Relaxed structures from a DFT study of an adlayer of CH3CH(CH2)CH3 on Al/Co-terminated CoAl(110)

They can include metastable forms and reference structures, such as a clean host or a free molecule. Learned potentials proposed many of the starting structures, and made any amorphous part.

A slab (Al32C4Co32H9), relaxed in rev-vdW-DF2 with the first 32 atoms held:
77
Lattice="9.8332 0 0 -3.2777 9.2708 0 0 0 25" pbc="T T F"
Al 0 0 6
Co 2.458 0 6
Al 4.917 0 6
Co 7.375 0 6
Co -0.819 2.318 6
Al 1.639 2.318 6
Co 4.097 2.318 6
Al 6.555 2.318 6
Al -1.639 4.635 6
Co 0.819 4.635 6
Al 3.278 4.635 6
Co 5.736 4.635 6
Co -2.458 6.953 6
Al 0 6.953 6
Co 2.458 6.953 6
Al 4.917 6.953 6
Co 0.819 1.159 8.007
Al 3.278 1.159 8.007
Co 5.736 1.159 8.007
Al 8.194 1.159 8.007
Al 0 3.477 8.007
Co 2.458 3.477 8.007
Al 4.917 3.477 8.007
Co 7.375 3.477 8.007
Co -0.819 5.794 8.007
Al 1.639 5.794 8.007
Co 4.097 5.794 8.007
Al 6.555 5.794 8.007
Al -1.639 8.112 8.007
Co 0.819 8.112 8.007
Al 3.278 8.112 8.007
Co 5.736 8.112 8.007
Al 0.002 0 10.001
Co 2.469 0.003 10.003
Co 7.373 0.009 10
Al 1.629 2.325 10.014
Co 4.098 2.307 10.003
Co 9.006 2.32 9.995
Al -1.638 4.635 10.015
Co 0.815 4.642 9.995
Al 3.279 4.633 10.001
Co 5.741 4.628 9.996
Al 4.929 6.944 10.016
Co -2.449 6.951 9.996
Co 2.449 6.952 10
Al 1.642 9.268 10.023
Al 6.55 2.309 10.051
Al 0.006 6.962 10.052
Co 0.808 1.132 11.921
Co 2.48 3.496 11.921
Co 4.098 5.748 11.934
Co 5.779 8.127 11.934
Co 5.709 1.067 12.045
Co 7.396 3.493 11.955
Co -0.828 5.77 11.955
Al 3.377 8.042 12.04
Co 0.897 8.169 12.046
Al 3.235 1.189 12.104
Al 8.192 1.163 12.131
Al 0.026 3.459 12.133
Al 4.937 3.455 12.112
Al 1.634 5.795 12.131
Al 6.545 5.802 12.141
Al -1.612 8.101 12.113
C 4.525 0.279 13.68
H 5.593 0.605 13.894
H 1.293 8.436 13.896
H 2.779 1.52 14.293
C 3.609 0.932 14.763
H 4.867 2.704 14.989
H -0.927 8.432 14.997
C 4.403 1.923 15.613
C -0.341 9.129 15.617
H 5.209 1.404 16.157
H 0.416 8.54 16.162
H 3.75 2.418 16.346
H 2.256 0.313 16.351

A slab (Al32C4Co32H9), relaxed in rev-vdW-DF2 with the first 32 atoms held:
77
Lattice="9.8332 0 0 -3.2777 9.2708 0 0 0 25" pbc="T T F"
Al 0 0 6
Co 2.458 0 6
Al 4.917 0 6
Co 7.375 0 6
Co -0.819 2.318 6
Al 1.639 2.318 6
Co 4.097 2.318 6
Al 6.555 2.318 6
Al -1.639 4.635 6
Co 0.819 4.635 6
Al 3.278 4.635 6
Co 5.736 4.635 6
Co -2.458 6.953 6
Al 0 6.953 6
Co 2.458 6.953 6
Al 4.917 6.953 6
Co 0.819 1.159 8.007
Al 3.278 1.159 8.007
Co 5.736 1.159 8.007
Al 8.194 1.159 8.007
Al 0 3.477 8.007
Co 2.458 3.477 8.007
Al 4.917 3.477 8.007
Co 7.375 3.477 8.007
Co -0.819 5.794 8.007
Al 1.639 5.794 8.007
Co 4.097 5.794 8.007
Al 6.555 5.794 8.007
Al -1.639 8.112 8.007
Co 0.819 8.112 8.007
Al 3.278 8.112 8.007
Co 5.736 8.112 8.007
Co 2.456 0.009 10
Al 4.919 0 10.001
Co 7.385 0.002 10.003
Co 4.09 2.32 9.995
Al 6.546 2.325 10.014
Co 9.015 2.307 10.003
Al -1.638 4.633 10.001
Co 0.824 4.628 9.996
Al 3.279 4.635 10.015
Co 5.732 4.642 9.995
Al 0.013 6.944 10.016
Co 2.467 6.951 9.996
Co 7.366 6.952 10
Al -3.274 9.268 10.023
Al 1.633 2.309 10.051
Al 4.923 6.961 10.052
Co 5.725 1.132 11.921
Co 7.397 3.496 11.921
Co -0.819 5.748 11.934
Co 0.863 8.127 11.934
Co 0.793 1.067 12.045
Co 2.479 3.493 11.955
Co 4.089 5.77 11.955
Al -1.54 8.042 12.04
Co 5.813 8.169 12.046
Al 3.275 1.163 12.131
Al 8.152 1.188 12.104
Al 0.02 3.455 12.112
Al 4.942 3.459 12.133
Al 1.629 5.802 12.141
Al 6.551 5.795 12.132
Al 3.305 8.1 12.113
C 9.441 0.278 13.68
H 0.676 0.609 13.89
H 6.215 8.436 13.901
H 7.702 1.527 14.295
C 8.526 0.931 14.764
H -0.041 2.695 15.002
H 3.979 8.436 14.986
C -0.509 1.913 15.62
C 4.566 9.128 15.611
H 0.294 1.387 16.163
H 5.317 8.534 16.157
H 7.162 0.314 16.343
H 8.673 2.407 16.356

A slab (Al32C4Co32H9), relaxed in rev-vdW-DF2 with the first 32 atoms held:
77
Lattice="9.8332 0 0 -3.2777 9.2708 0 0 0 25" pbc="T T F"
Al 0 0 6
Co 2.458 0 6
Al 4.917 0 6
Co 7.375 0 6
Co -0.819 2.318 6
Al 1.639 2.318 6
Co 4.097 2.318 6
Al 6.555 2.318 6
Al -1.639 4.635 6
Co 0.819 4.635 6
Al 3.278 4.635 6
Co 5.736 4.635 6
Co -2.458 6.953 6
Al 0 6.953 6
Co 2.458 6.953 6
Al 4.917 6.953 6
Co 0.819 1.159 8.007
Al 3.278 1.159 8.007
Co 5.736 1.159 8.007
Al 8.194 1.159 8.007
Al 0 3.477 8.007
Co 2.458 3.477 8.007
Al 4.917 3.477 8.007
Co 7.375 3.477 8.007
Co -0.819 5.794 8.007
Al 1.639 5.794 8.007
Co 4.097 5.794 8.007
Al 6.555 5.794 8.007
Al -1.639 8.112 8.007
Co 0.819 8.112 8.007
Al 3.278 8.112 8.007
Co 5.736 8.112 8.007
Co 2.468 0.001 10
Co 7.366 0.002 9.996
Al 9.82 0.009 10.016
Al 1.638 2.32 10.001
Co 4.101 2.311 9.995
Al 6.555 2.318 10.015
Co 9.009 2.325 9.996
Co 0.819 4.646 10.003
Al 3.288 4.628 10.014
Co 5.744 4.634 9.995
Co -2.456 6.944 10
Al -0.003 6.956 10.023
Co 2.448 6.951 10.003
Al 4.914 6.953 10.001
Al -1.633 4.644 10.052
Al 1.632 9.262 10.052
Co 0.819 1.205 11.934
Co 2.437 3.457 11.921
Co 4.109 5.821 11.921
Co 5.693 8.097 11.934
Co 5.745 1.184 11.955
Co 7.355 3.46 11.955
Co -0.791 5.886 12.046
Co 0.742 8.055 12.046
Al -1.737 8.182 12.04
Al 3.283 1.158 12.131
Al 8.205 1.151 12.141
Al -0.02 3.498 12.112
Al 4.891 3.494 12.133
Al 1.682 5.764 12.103
Al 6.559 5.79 12.131
Al 3.251 8.123 12.112
C 0.394 6.674 13.68
H -0.673 6.347 13.896
H 0.347 7.789 13.896
H 2.143 5.437 14.291
C 1.314 6.024 14.763
H 0.06 4.249 14.992
H 2.571 7.797 14.992
C 0.524 5.032 15.614
C 1.987 7.099 15.614
H -0.282 5.549 16.161
H 1.231 7.687 16.16
H 1.179 4.538 16.346
H 2.671 6.645 16.346

A slab (Al32C4Co32H9), relaxed in rev-vdW-DF2 with the first 32 atoms held:
77
Lattice="9.8332 0 0 -3.2777 9.2708 0 0 0 25" pbc="T T F"
Al 0 0 6
Co 2.458 0 6
Al 4.917 0 6
Co 7.375 0 6
Co -0.819 2.318 6
Al 1.639 2.318 6
Co 4.097 2.318 6
Al 6.555 2.318 6
Al -1.639 4.635 6
Co 0.819 4.635 6
Al 3.278 4.635 6
Co 5.736 4.635 6
Co -2.458 6.953 6
Al 0 6.953 6
Co 2.458 6.953 6
Al 4.917 6.953 6
Co 0.819 1.159 8.007
Al 3.278 1.159 8.007
Co 5.736 1.159 8.007
Al 8.194 1.159 8.007
Al 0 3.477 8.007
Co 2.458 3.477 8.007
Al 4.917 3.477 8.007
Co 7.375 3.477 8.007
Co -0.819 5.794 8.007
Al 1.639 5.794 8.007
Co 4.097 5.794 8.007
Al 6.555 5.794 8.007
Al -1.639 8.112 8.007
Co 0.819 8.112 8.007
Al 3.278 8.112 8.007
Co 5.736 8.112 8.007
Co 2.449 0.002 9.996
Al 4.904 0.009 10.016
Co 7.384 0 10
Co -0.815 2.311 9.995
Al 1.638 2.318 10.015
Co 4.092 2.325 9.996
Al 6.554 2.32 10.001
Al -1.629 4.628 10.013
Co 0.827 4.633 9.995
Co 5.735 4.646 10.003
Co 2.461 6.944 10
Al -0.002 6.953 10.001
Al 4.913 6.956 10.023
Co 7.365 6.95 10.003
Al 3.284 4.644 10.051
Al 6.549 9.262 10.052
Co 5.736 1.204 11.934
Co 7.354 3.457 11.921
Co -0.808 5.821 11.92
Co 0.776 8.097 11.934
Co 0.828 1.183 11.955
Co 2.438 3.46 11.955
Co 4.125 5.886 12.046
Co 5.659 8.054 12.046
Al 3.179 8.181 12.04
Al 3.288 1.151 12.141
Al 8.2 1.157 12.132
Al -0.025 3.494 12.133
Al 4.897 3.498 12.112
Al 1.642 5.79 12.131
Al 6.599 5.764 12.103
Al -1.665 8.123 12.112
C 5.311 6.672 13.681
H 4.244 6.343 13.893
H 5.262 7.785 13.9
H 7.055 5.426 14.29
C 6.229 6.018 14.762
H 4.967 4.25 14.996
H -2.338 7.785 14.987
C 5.436 5.031 15.616
C 6.909 7.091 15.611
H 4.635 5.553 16.164
H 6.158 7.682 16.159
H 6.091 4.535 16.348
H -2.241 6.634 16.342

A slab (Al32C4Co32H9), relaxed in rev-vdW-DF2 with the first 32 atoms held:
77
Lattice="9.8332 0 0 -3.2777 9.2708 0 0 0 25" pbc="T T F"
Al 0 0 6
Co 2.458 0 6
Al 4.917 0 6
Co 7.375 0 6
Co -0.819 2.318 6
Al 1.639 2.318 6
Co 4.097 2.318 6
Al 6.555 2.318 6
Al -1.639 4.635 6
Co 0.819 4.635 6
Al 3.278 4.635 6
Co 5.736 4.635 6
Co -2.458 6.953 6
Al 0 6.953 6
Co 2.458 6.953 6
Al 4.917 6.953 6
Co 0.819 1.159 8.007
Al 3.278 1.159 8.007
Co 5.736 1.159 8.007
Al 8.194 1.159 8.007
Al 0 3.477 8.007
Co 2.458 3.477 8.007
Al 4.917 3.477 8.007
Co 7.375 3.477 8.007
Co -0.819 5.794 8.007
Al 1.639 5.794 8.007
Co 4.097 5.794 8.007
Al 6.555 5.794 8.007
Al -1.639 8.112 8.007
Co 0.819 8.112 8.007
Al 3.278 8.112 8.007
Co 5.736 8.112 8.007
Al -0.001 0.004 10.001
Al 4.914 0.002 10.013
Co 7.368 0.005 9.991
Co -0.822 2.332 10.014
Al 1.645 2.313 10.016
Co 4.102 2.316 9.995
Al 6.557 2.324 10.048
Co 0.805 4.633 10.014
Al 3.273 4.635 10.001
Co 5.739 4.625 10.001
Al 8.192 4.637 10.023
Co -2.448 6.954 10.001
Al -0.005 6.95 10.048
Co 2.451 6.958 9.992
Al 4.905 6.961 10.012
Co -0.816 9.267 9.995
Co 0.794 1.144 11.927
Co 2.464 3.505 11.927
Co 4.053 5.787 11.929
Co 5.729 8.156 11.929
Co 5.707 1.139 11.953
Co 7.374 3.565 12.032
Co -0.903 5.766 12.032
Al 6.452 5.868 12.044
Co 0.829 8.146 11.953
Al 3.248 1.18 12.137
Al 8.165 1.175 12.093
Al 0.042 3.447 12.138
Al 4.911 3.474 12.131
Al 1.614 5.816 12.093
Al -1.638 8.119 12.131
Al 3.285 8.107 12.146
C -1.183 4.313 13.662
H 7.541 3.997 13.764
H -1.252 5.464 13.764
H 0.056 1.851 14.665
H 1.55 3.948 14.664
H 8.169 1.987 15.116
C -0.599 3.898 15.058
H 0.859 5.53 15.115
C -0.658 2.393 15.309
C 0.805 4.446 15.308
H -1.27 4.376 15.799
H -0.397 2.173 16.356
H 1.097 4.273 16.355

A slab (Al32C8Co32H18), relaxed in rev-vdW-DF2 with the first 32 atoms held:
90
Lattice="9.8332 0 0 -3.2777 9.2708 0 0 0 25" pbc="T T F"
Al 0 0 6
Co 2.458 0 6
Al 4.917 0 6
Co 7.375 0 6
Co -0.819 2.318 6
Al 1.639 2.318 6
Co 4.097 2.318 6
Al 6.555 2.318 6
Al -1.639 4.635 6
Co 0.819 4.635 6
Al 3.278 4.635 6
Co 5.736 4.635 6
Co -2.458 6.953 6
Al 0 6.953 6
Co 2.458 6.953 6
Al 4.917 6.953 6
Co 0.819 1.159 8.007
Al 3.278 1.159 8.007
Co 5.736 1.159 8.007
Al 8.194 1.159 8.007
Al 0 3.477 8.007
Co 2.458 3.477 8.007
Al 4.917 3.477 8.007
Co 7.375 3.477 8.007
Co -0.819 5.794 8.007
Al 1.639 5.794 8.007
Co 4.097 5.794 8.007
Al 6.555 5.794 8.007
Al -1.639 8.112 8.007
Co 0.819 8.112 8.007
Al 3.278 8.112 8.007
Co 5.736 8.112 8.007
Co 2.46 0.001 9.999
Co 7.382 0.007 10.002
Al 1.649 2.3 10.04
Co 4.099 2.317 9.993
Al 6.552 2.33 10.04
Co 9.005 2.309 10.005
Al -1.634 4.631 10.011
Co 0.821 4.637 9.999
Al 3.281 4.634 10.001
Co 5.744 4.643 10.002
Al 0.01 6.935 10.04
Co 7.366 6.944 10.004
Co 2.46 6.952 9.993
Al 4.913 6.965 10.039
Al -3.273 9.267 10.011
Al 1.642 9.27 10.001
Co 5.722 1.114 11.935
Co 2.511 3.503 11.947
Co 4.084 5.75 11.935
Co 0.872 8.138 11.947
Co 0.8 1.041 12.033
Al 0.105 3.394 12.02
Co 7.46 3.525 12.018
Co -0.839 5.676 12.032
Al -1.533 8.03 12.02
Co 5.821 8.16 12.016
Al 3.271 1.168 12.135
Al 8.158 1.182 12.094
Al 4.954 3.451 12.106
Al 1.632 5.803 12.136
Al 6.52 5.819 12.094
Al 3.315 8.086 12.105
C 9.428 0.27 13.674
C 7.793 4.906 13.675
H 7.778 3.774 13.829
H 6.144 8.41 13.834
H 0.667 0.527 13.917
H -0.968 5.154 13.923
H 7.699 1.496 14.36
H 6.056 6.12 14.363
C 8.538 0.901 14.794
C 6.903 5.537 14.796
H -0.007 2.655 15.024
H 5.672 3.75 15.047
H -1.648 7.297 15.009
H 4.011 8.396 15.027
C -0.46 1.861 15.642
C -2.098 6.508 15.634
C 4.605 9.087 15.648
C 6.263 4.45 15.66
H 0.364 1.317 16.134
H -1.273 5.972 16.132
H 7.037 3.872 16.19
H 5.37 8.497 16.178
H 7.209 0.262 16.395
H 8.76 2.335 16.422
H 5.59 4.894 16.41
H 7.12 6.988 16.41

A slab (Al32C8Co32H18), relaxed in rev-vdW-DF2 with the first 32 atoms held:
90
Lattice="9.8332 0 0 -3.2777 9.2708 0 0 0 25" pbc="T T F"
Al 0 0 6
Co 2.458 0 6
Al 4.917 0 6
Co 7.375 0 6
Co -0.819 2.318 6
Al 1.639 2.318 6
Co 4.097 2.318 6
Al 6.555 2.318 6
Al -1.639 4.635 6
Co 0.819 4.635 6
Al 3.278 4.635 6
Co 5.736 4.635 6
Co -2.458 6.953 6
Al 0 6.953 6
Co 2.458 6.953 6
Al 4.917 6.953 6
Co 0.819 1.159 8.007
Al 3.278 1.159 8.007
Co 5.736 1.159 8.007
Al 8.194 1.159 8.007
Al 0 3.477 8.007
Co 2.458 3.477 8.007
Al 4.917 3.477 8.007
Co 7.375 3.477 8.007
Co -0.819 5.794 8.007
Al 1.639 5.794 8.007
Co 4.097 5.794 8.007
Al 6.555 5.794 8.007
Al -1.639 8.112 8.007
Co 0.819 8.112 8.007
Al 3.278 8.112 8.007
Co 5.736 8.112 8.007
Co 2.44 0.003 9.999
Al 4.917 0 10.01
Co -0.806 2.314 9.999
Al 1.64 2.317 10.023
Co 4.088 2.334 9.999
Al 6.557 2.319 9.989
Al -1.639 4.636 10.005
Co 0.827 4.625 9.999
Co 5.728 4.646 9.999
Co 2.467 6.937 9.999
Al -0.001 6.952 9.989
Al 4.915 6.954 10.023
Co 7.361 6.957 9.999
Co 4.115 9.267 9.999
Al 0 0 10.081
Al 3.278 4.636 10.08
Co 5.77 1.207 11.928
Co 7.352 3.444 11.903
Co -0.797 5.827 11.903
Co 0.785 8.064 11.928
Al 3.373 1.092 12.045
Al 3.182 8.179 12.045
Co 0.9 1.224 12.055
Al 8.215 1.152 12.104
Co 2.423 3.38 12.054
Al -0.052 3.515 12.095
Al 4.904 3.494 12.103
Al 1.651 5.777 12.103
Al 6.607 5.756 12.095
Co 4.132 5.891 12.054
Co 5.655 8.047 12.055
Al -1.66 8.119 12.104
C 1.221 2.615 13.698
C 5.334 6.656 13.698
H 1.261 1.496 13.901
H 2.288 2.934 13.917
H 4.268 6.335 13.917
H 5.292 7.774 13.902
H -0.544 3.825 14.311
H 7.099 5.446 14.31
C 0.3 3.259 14.781
C 6.256 6.013 14.781
H 8.909 1.47 15.035
H 5.046 4.207 14.987
H 1.51 5.066 14.983
H -2.352 7.802 15.029
C -0.346 2.18 15.649
C 1.078 4.275 15.618
C 5.479 4.999 15.62
C 6.904 7.094 15.646
H 0.424 1.61 16.194
H 1.904 3.782 16.156
H 4.654 5.493 16.159
H 6.135 7.665 16.191
H 8.8 2.627 16.384
H 6.139 4.517 16.358
H 0.419 4.758 16.356
H -2.242 6.647 16.381

A slab (Al32C8Co32H18), relaxed in rev-vdW-DF2 with the first 32 atoms held:
90
Lattice="9.8332 0 0 -3.2777 9.2708 0 0 0 25" pbc="T T F"
Al 0 0 6
Co 2.458 0 6
Al 4.917 0 6
Co 7.375 0 6
Co -0.819 2.318 6
Al 1.639 2.318 6
Co 4.097 2.318 6
Al 6.555 2.318 6
Al -1.639 4.635 6
Co 0.819 4.635 6
Al 3.278 4.635 6
Co 5.736 4.635 6
Co -2.458 6.953 6
Al 0 6.953 6
Co 2.458 6.953 6
Al 4.917 6.953 6
Co 0.819 1.159 8.007
Al 3.278 1.159 8.007
Co 5.736 1.159 8.007
Al 8.194 1.159 8.007
Al 0 3.477 8.007
Co 2.458 3.477 8.007
Al 4.917 3.477 8.007
Co 7.375 3.477 8.007
Co -0.819 5.794 8.007
Al 1.639 5.794 8.007
Co 4.097 5.794 8.007
Al 6.555 5.794 8.007
Al -1.639 8.112 8.007
Co 0.819 8.112 8.007
Al 3.278 8.112 8.007
Co 5.736 8.112 8.007
Co 2.44 0.003 9.999
Al 4.917 0 10.01
Co -0.806 2.314 9.999
Al 1.64 2.317 10.023
Co 4.088 2.334 9.999
Al 6.557 2.319 9.989
Al -1.639 4.635 10.005
Co 0.827 4.624 9.999
Co 5.728 4.647 9.999
Co 2.467 6.937 9.999
Al -0.001 6.951 9.989
Al 4.915 6.954 10.023
Co 7.361 6.957 9.999
Co 4.115 9.268 9.999
Al 0 0 10.08
Al 3.278 4.635 10.08
Co 5.771 1.208 11.928
Co 7.352 3.444 11.903
Co -0.797 5.826 11.903
Co 0.785 8.063 11.928
Al 3.374 1.091 12.045
Al 3.182 8.18 12.045
Co 0.9 1.223 12.053
Al 8.215 1.153 12.103
Co 2.424 3.379 12.054
Al -0.052 3.513 12.094
Al 4.904 3.494 12.104
Al 1.652 5.776 12.104
Al 6.608 5.757 12.094
Co 4.132 5.892 12.054
Co 5.655 8.047 12.053
Al -1.66 8.118 12.103
C 1.223 2.61 13.697
C 5.333 6.66 13.697
H 1.272 1.496 13.912
H 2.289 2.939 13.91
H 4.268 6.335 13.915
H 5.289 7.776 13.908
H -0.523 3.848 14.307
H 7.088 5.432 14.304
C 0.304 3.259 14.78
C 6.255 6.012 14.778
H 8.871 1.494 15
H 5.021 4.225 15
H 1.552 5.035 15.012
H -2.326 7.785 15.009
C -0.373 2.183 15.628
C 1.094 4.249 15.635
C 5.472 5.012 15.627
C 6.923 7.089 15.633
H 0.38 1.588 16.17
H 1.902 3.731 16.178
H 4.658 5.52 16.171
H 6.164 7.676 16.178
H 8.778 2.636 16.364
H 6.129 4.523 16.362
H 0.439 4.74 16.371
H -2.226 6.637 16.368

A slab (Al32C8Co32H18), relaxed in rev-vdW-DF2 with the first 32 atoms held:
90
Lattice="9.8332 0 0 -3.2777 9.2708 0 0 0 25" pbc="T T F"
Al 0 0 6
Co 2.458 0 6
Al 4.917 0 6
Co 7.375 0 6
Co -0.819 2.318 6
Al 1.639 2.318 6
Co 4.097 2.318 6
Al 6.555 2.318 6
Al -1.639 4.635 6
Co 0.819 4.635 6
Al 3.278 4.635 6
Co 5.736 4.635 6
Co -2.458 6.953 6
Al 0 6.953 6
Co 2.458 6.953 6
Al 4.917 6.953 6
Co 0.819 1.159 8.007
Al 3.278 1.159 8.007
Co 5.736 1.159 8.007
Al 8.194 1.159 8.007
Al 0 3.477 8.007
Co 2.458 3.477 8.007
Al 4.917 3.477 8.007
Co 7.375 3.477 8.007
Co -0.819 5.794 8.007
Al 1.639 5.794 8.007
Co 4.097 5.794 8.007
Al 6.555 5.794 8.007
Al -1.639 8.112 8.007
Co 0.819 8.112 8.007
Al 3.278 8.112 8.007
Co 5.736 8.112 8.007
Al 0.001 0.002 9.989
Co 7.366 0.016 9.999
Al 1.639 2.318 10.005
Co 4.105 2.306 9.999
Co 9.006 2.329 9.999
Al -1.64 4.636 10.023
Co 0.806 4.639 9.999
Al 3.277 4.634 9.989
Co 5.745 4.619 9.999
Co -2.44 6.95 9.999
Co 2.44 6.956 9.999
Al 4.917 6.953 10.01
Co -0.806 9.267 9.999
Al 1.64 9.27 10.023
Al 6.556 2.318 10.08
Al 0 6.953 10.08
Co 0.797 1.127 11.903
Co 2.481 3.509 11.903
Co 4.063 5.746 11.928
Co 5.771 8.161 11.928
Al 6.46 5.862 12.045
Al 3.374 8.044 12.045
Co 5.702 1.061 12.053
Al 3.226 1.196 12.094
Al 8.182 1.177 12.103
Al 0.052 3.44 12.093
Al 4.929 3.459 12.103
Co 7.409 3.574 12.053
Co -0.9 5.729 12.053
Al 1.618 5.801 12.104
Al -1.618 8.106 12.104
Co 0.9 8.177 12.054
C 4.501 0.296 13.697
C -1.222 4.34 13.697
H 5.568 0.623 13.911
H 7.545 4.012 13.911
H -1.27 5.455 13.912
H 1.27 8.452 13.912
H 2.755 1.535 14.303
H 0.527 3.105 14.302
C 3.583 0.948 14.778
C -0.302 3.689 14.777
H 8.289 1.908 15.002
H 4.83 2.725 15.003
H 0.959 5.456 15.004
H -0.961 8.455 15.005
C 4.372 1.942 15.629
C 8.745 2.693 15.628
C 0.373 4.763 15.63
C -0.372 9.147 15.63
H 5.18 1.427 16.174
H 7.934 3.206 16.173
H -0.381 5.354 16.176
H 0.381 8.554 16.175
H 2.224 0.332 16.364
H -0.432 2.202 16.363
H 3.717 2.436 16.363
H 1.057 4.308 16.363

A slab (Al32C12Co32H27), relaxed in rev-vdW-DF2 with the first 32 atoms held:
103
Lattice="9.8332 0 0 -3.2777 9.2708 0 0 0 25" pbc="T T F"
Al 0 0 6
Co 2.458 0 6
Al 4.917 0 6
Co 7.375 0 6
Co -0.819 2.318 6
Al 1.639 2.318 6
Co 4.097 2.318 6
Al 6.555 2.318 6
Al -1.639 4.635 6
Co 0.819 4.635 6
Al 3.278 4.635 6
Co 5.736 4.635 6
Co -2.458 6.953 6
Al 0 6.953 6
Co 2.458 6.953 6
Al 4.917 6.953 6
Co 0.819 1.159 8.007
Al 3.278 1.159 8.007
Co 5.736 1.159 8.007
Al 8.194 1.159 8.007
Al 0 3.477 8.007
Co 2.458 3.477 8.007
Al 4.917 3.477 8.007
Co 7.375 3.477 8.007
Co -0.819 5.794 8.007
Al 1.639 5.794 8.007
Co 4.097 5.794 8.007
Al 6.555 5.794 8.007
Al -1.639 8.112 8.007
Co 0.819 8.112 8.007
Al 3.278 8.112 8.007
Co 5.736 8.112 8.007
Co 2.456 0.004 9.995
Co 7.387 0.002 10.007
Co 4.094 2.318 9.993
Al 6.57 2.317 10.03
Co 9.015 2.304 10.009
Al -1.633 4.631 10.002
Co 0.831 4.64 9.999
Al 3.287 4.632 10.011
Co 5.74 4.651 10.006
Al 0.001 6.942 10.027
Co 2.462 6.939 9.997
Co 7.36 6.947 10.004
Al -3.276 9.265 10.012
Al 1.645 9.267 9.991
Al 1.661 2.306 10.051
Al 4.911 6.958 10.066
Co 5.737 1.085 11.931
Co 0.887 8.132 11.926
Co 0.84 1.036 12.017
Al 0.121 3.398 11.993
Al 5.037 3.393 12.016
Co 2.575 3.527 12.03
Co 7.49 3.517 12.008
Co -0.826 5.673 12.004
Co 4.085 5.681 12.028
Al -1.522 8.025 12.025
Co 5.833 8.154 12.021
Al 3.291 1.154 12.122
Al 8.168 1.178 12.128
Al 1.61 5.811 12.094
Al 6.531 5.817 12.091
Al 3.322 8.073 12.081
C 9.437 0.407 13.703
H 0.732 0.649 13.748
C 2.863 4.901 13.685
C 7.783 4.918 13.664
H 7.808 3.786 13.814
H 2.985 3.8 13.91
H -0.979 5.198 13.883
H 3.92 5.29 13.858
H 6.158 8.572 13.946
H 1.11 6.089 14.375
H 6.033 6.072 14.416
H 6.762 0.698 14.662
H 8.777 2.216 14.712
C 1.953 5.5 14.806
C 6.905 5.507 14.816
C 8.891 1.145 14.968
H 0.748 3.695 14.993
H -1.695 7.3 15.027
H 3.178 7.269 15.043
H 5.754 3.665 15.072
C 7.54 0.619 15.44
C 1.336 4.375 15.631
C 6.339 4.377 15.678
C -2.116 6.494 15.652
C 2.743 6.477 15.67
H 4.352 8.831 15.729
H 1.074 1.396 15.792
C 0.079 1.047 16.108
H 2.125 3.777 16.117
H -1.274 5.981 16.145
H 7.157 3.813 16.157
H 3.566 5.96 16.192
H 7.195 1.178 16.324
H 0.177 0.004 16.446
H 0.674 4.771 16.417
H 2.098 6.956 16.423
H 7.092 6.953 16.434
H 5.686 4.774 16.472
H -0.237 1.656 16.972

A slab (Al32C12Co32H27), relaxed in rev-vdW-DF2 with the first 32 atoms held:
103
Lattice="9.8332 0 0 -3.2777 9.2708 0 0 0 25" pbc="T T F"
Al 0 0 6
Co 2.458 0 6
Al 4.917 0 6
Co 7.375 0 6
Co -0.819 2.318 6
Al 1.639 2.318 6
Co 4.097 2.318 6
Al 6.555 2.318 6
Al -1.639 4.635 6
Co 0.819 4.635 6
Al 3.278 4.635 6
Co 5.736 4.635 6
Co -2.458 6.953 6
Al 0 6.953 6
Co 2.458 6.953 6
Al 4.917 6.953 6
Co 0.819 1.159 8.007
Al 3.278 1.159 8.007
Co 5.736 1.159 8.007
Al 8.194 1.159 8.007
Al 0 3.477 8.007
Co 2.458 3.477 8.007
Al 4.917 3.477 8.007
Co 7.375 3.477 8.007
Co -0.819 5.794 8.007
Al 1.639 5.794 8.007
Co 4.097 5.794 8.007
Al 6.555 5.794 8.007
Al -1.639 8.112 8.007
Co 0.819 8.112 8.007
Al 3.278 8.112 8.007
Co 5.736 8.112 8.007
Co 2.458 0.003 9.992
Co 7.39 0.001 9.998
Co 4.093 2.318 9.995
Al 6.567 2.321 10.027
Co 9.013 2.306 9.998
Al -1.632 4.631 10.001
Co 0.833 4.638 10.009
Al 3.284 4.636 10.012
Co 5.737 4.651 10.004
Al 0.006 6.94 10.029
Co 2.461 6.941 10.007
Co 7.362 6.945 10.006
Al -3.271 9.264 10.011
Al 1.645 9.267 9.991
Al 1.658 2.301 10.051
Al 4.91 6.957 10.066
Co 5.741 1.089 11.927
Co 0.89 8.136 11.931
Co 0.811 1.032 12.03
Al 0.115 3.389 11.993
Al 5.038 3.396 12.025
Co 2.582 3.499 12.017
Co 7.487 3.523 12.004
Co -0.818 5.672 12.008
Co 4.09 5.689 12.021
Al -1.519 8.026 12.015
Co 5.839 8.161 12.028
Al 3.287 1.148 12.122
Al 8.171 1.181 12.095
Al 1.613 5.813 12.127
Al 6.526 5.81 12.091
Al 3.33 8.084 12.082
C 9.45 0.303 13.685
H 2.909 3.733 13.749
C 2.763 4.877 13.702
C 7.792 4.93 13.662
H -0.965 5.281 13.811
H 0.696 0.543 13.917
H 7.883 3.826 13.882
H 3.807 5.245 13.944
H 6.149 8.445 13.85
H 7.732 1.537 14.381
H 6.128 6.203 14.419
H 0.839 4.905 14.711
H 1.605 7.309 14.653
C 8.584 0.959 14.809
C 6.948 5.563 14.817
H 0.028 2.719 14.96
H 5.658 3.81 15.025
C 1.887 5.153 14.966
H -1.523 7.254 15.077
H 4.091 8.461 15.084
C 1.936 6.603 15.434
C -0.4 1.94 15.612
C 6.282 4.47 15.651
C -2.002 6.465 15.681
H 2.964 6.869 15.724
C 4.682 9.158 15.695
H 2.318 3.169 15.796
H 0.44 1.414 16.095
H 7.043 3.842 16.143
C 2.317 4.224 16.11
H -1.198 5.875 16.155
H 5.463 8.581 16.219
H 1.292 6.746 16.317
H 7.29 0.332 16.448
H 8.841 2.433 16.398
H 3.334 4.479 16.447
H 5.643 4.909 16.433
H 7.245 6.948 16.479
H 1.638 4.324 16.973
